Relaxed surfaces of Ac2Si2O7 (P21/c)

Miller indices refer to the conventional cell with roughly a = 6.9 Å, b = 7.0 Å, c = 13.3 Å, beta = 108.5°. A slab's termination, or an adsorbate's site, needn't be the most stable one. Unless it was free, the lattice is the bulk crystal's, which may come from another functional.

A (10-1) slab (16 Ac, 56 O and 16 Si atoms), relaxed in r2SCAN:
88
Lattice="6.958 0 0 0 12.9069 0 0 0 29.1943" pbc="T T F"
O 3.905 2.797 7.839
O 6.68 10.965 8.239
O 5.213 0.454 8.302
Si 4.177 1.619 8.885
O 6.407 6.198 8.866
O 1.446 8.882 8.87
O 1.645 4.509 8.976
Ac 4.154 4.884 8.986
O 3.701 7.378 8.973
Si 5.851 12.061 9.068
Ac 5.939 8.734 9.199
O 2.794 0.886 9.396
Si 0.632 5.524 9.733
Ac 2.136 11.243 9.743
Si 2.44 7.994 9.784
O 4.696 11.261 9.909
Ac 0.774 2.254 9.997
O 5.001 2.41 10.111
O 0.015 12.686 10.124
O 1.535 6.741 10.455
O 2.976 9.027 10.928
O 0.018 4.613 10.954
O 6.831 9.628 11.354
O 3.976 5.126 11.469
O 5.465 7.429 11.755
O 2.122 2.84 12.182
O 1.9 11.694 12.262
O 6.882 1.494 12.374
Ac 6.127 11.922 12.403
O 4.072 0.405 12.452
Si 4.643 6.188 12.49
Si 6.363 8.604 12.533
Ac 4.691 2.879 12.588
Ac 1.211 5.44 13.069
O 0.665 7.904 13.237
Si 2.861 12.601 13.233
Si 1.145 2.109 13.264
O 3.436 6.814 13.398
Ac 2.734 9.278 13.393
O 5.637 5.409 13.511
O 5.42 9.489 13.529
O 1.944 0.859 14.001
O 0.548 3.192 14.293
O 3.408 11.615 14.398
O 3.55 3.715 14.796
O 6.41 12.138 14.902
O 5.014 1.564 15.193
O 1.538 5.841 15.666
O 1.321 9.921 15.684
Ac 4.224 6.051 15.801
O 3.522 8.515 15.796
Si 5.812 0.314 15.93
Si 4.097 2.729 15.961
O 6.293 7.426 15.957
Ac 5.747 9.89 16.125
Ac 2.267 12.451 16.607
O 2.886 2.018 16.743
Si 0.595 6.726 16.661
Si 2.315 9.142 16.704
O 0.076 0.928 16.82
Ac 0.831 3.407 16.791
O 5.057 3.635 16.932
O 4.836 12.489 17.013
O 1.493 7.901 17.439
O 2.982 10.203 17.726
O 0.127 5.702 17.841
O 6.94 10.717 18.241
O 3.982 6.302 18.266
O 5.423 8.588 18.739
O 1.957 0.013 19.083
O 6.943 2.644 19.07
Ac 6.184 0.169 19.197
O 2.262 4.069 19.285
Si 4.518 7.335 19.41
Ac 4.822 4.087 19.451
Si 6.326 9.806 19.461
O 4.164 1.537 19.799
Ac 1.019 6.596 19.996
Si 1.107 3.269 20.126
O 3.257 7.952 20.221
Ac 2.804 10.445 20.208
O 5.313 10.821 20.219
Si 2.781 0.803 20.309
O 5.512 6.447 20.324
O 0.551 9.131 20.328
O 1.745 1.969 20.892
O 0.278 4.364 20.956
O 3.053 12.533 21.355

A (001) slab (8 Ac, 28 O and 8 Si atoms), relaxed in r2SCAN with the first 18 atoms held:
44
Lattice="6.958 0 0 0 6.9873 0 0 0 27.0916" pbc="T T F"
O 3.513 4.556 11.016
Si 2.304 3.549 11.466
Si 6.393 0.761 11.647
Ac 2.735 6.795 12.161
O 2.948 2.343 12.324
Ac 5.712 4.013 12.352
O 1.302 4.418 12.405
O 5.449 6.624 12.372
O 6.889 1.753 12.836
O 3.41 5.371 14.256
O 1.97 0.5 14.72
O 4.781 2.706 14.687
Ac 2.233 3.111 14.74
O 6.427 4.781 14.768
Ac 6.214 0.329 14.931
Si 2.914 6.364 15.445
Si 5.783 3.575 15.626
O 0.034 2.569 16.076
O 0.262 2.939 7.884
O 5.583 0.187 8.328
O 3.989 2.458 8.462
O 1.611 5.21 8.489
Ac 1.064 0.765 8.57
Ac 4.189 4.861 8.653
Si 0.634 4.012 9.011
Si 4.615 1.178 9.186
O 3.388 0.205 9.698
O 6.289 4.529 9.849
O 1.513 3.051 10.115
O 5.492 1.641 10.564
O 0.69 0.14 10.865
O 4.169 6.984 16.226
O 2.013 5.483 16.527
O 4.992 4.074 16.976
O 2.81 2.596 17.242
O 6.867 6.919 17.394
Si 1.136 5.947 17.906
Si 4.113 3.113 18.08
Ac 0.71 2.264 18.438
Ac 4.543 6.359 18.522
O 5.09 1.914 18.603
O 0.51 4.667 18.629
O 2.104 6.938 18.764
O 3.741 4.185 19.208
